Relaxed crystal structures

CuCl4 (P-1), relaxed in r2SCAN+rVV10:
{"group": "P-1", "cell": {"a": 3.769, "b": 8.978, "c": 8.935, "alpha": 109.61, "beta": 88.63, "gamma": 58.42}, "sites": [["Cu", "2i", -0.0132, 0.1629, 0.1635], ["Cl", "2i", 0.0931, 0.0824, 0.8889], ["Cl", "2i", 0.0392, 0.4182, 0.2182], ["Cl", "2i", 0.8867, 0.2458, 0.4369], ["Cl", "1c", 0, 0.5, 0], ["Cl", "1b", 0, 0, 0.5]]}

CuBrCl5 (P-1), relaxed in r2SCAN+rVV10:
{"group": "P-1", "cell": {"a": 3.809, "b": 6.913, "c": 7.617, "alpha": 88.95, "beta": 97.73, "gamma": 91.46}, "sites": [["Cu", "1a", 0, 0, 0], ["Cl", "2i", 0.4265, 0.2076, 0.1371], ["Cl", "2i", 0.089, 0.8122, 0.2489], ["Cl", "1e", 0.5, 0.5, 0], ["Br", "1b", 0, 0, 0.5]]}

CuCl4 (P21/c), relaxed in r2SCAN+rVV10:
{"group": "P2_1/c", "cell": {"a": 3.702, "b": 14.204, "c": 9.362, "beta": 105.58}, "sites": [["Cu", "4e", 0.3117, 0.9934, 0.1652], ["Cl", "4e", 0.1596, 0.0972, 0.9712], ["Cl", "4e", 0.8061, 0.077, 0.3004], ["Cl", "4e", 0.4823, 0.8835, 0.3547], ["Cl", "4e", 0.6679, 0.2434, 0.2238]]}

CuCl4 (P21/c), relaxed in r2SCAN+rVV10:
{"group": "P2_1/n", "cell": {"a": 3.693, "b": 9.877, "c": 12.691, "beta": 90.1}, "sites": [["Cu", "4e", 0.1963, 0.1134, 0.0792], ["Cl", "4e", 0.1845, 0.0653, 0.9018], ["Cl", "4e", 0.608, 0.2784, 0.052], ["Cl", "4e", 0.2433, 0.1557, 0.259], ["Cl", "4e", 0.4155, 0.4784, 0.1554]]}

CuCl4 (P21/c), relaxed in r2SCAN:
{"group": "P2_1/n", "cell": {"a": 3.792, "b": 9.937, "c": 13.244, "beta": 91.2}, "sites": [["Cu", "4e", 0.1898, 0.1113, 0.0782], ["Cl", "4e", 0.1721, 0.0686, 0.9074], ["Cl", "4e", 0.5869, 0.2768, 0.058], ["Cl", "4e", 0.2471, 0.1468, 0.252], ["Cl", "4e", 0.4064, 0.4747, 0.1636]]}

CuBrCl5 (P-1), relaxed in r2SCAN+rVV10:
{"group": "P-1", "cell": {"a": 6.902, "b": 10.535, "c": 6.275, "alpha": 98.26, "beta": 116.2, "gamma": 101.9}, "sites": [["Cu", "1a", 0, 0, 0], ["Cu", "1b", 0, 0, 0.5], ["Br", "2i", 0.6425, 0.2834, 0.3923], ["Cl", "2i", 0.0829, 0.167, 0.3305], ["Cl", "2i", 0.328, 0.0979, -0.0027], ["Cl", "2i", 0.7726, 0.0968, 0.6004], ["Cl", "2i", 0.925, 0.4371, 0.7394], ["Cl", "2i", 0.512, 0.4373, 0.2009]]}
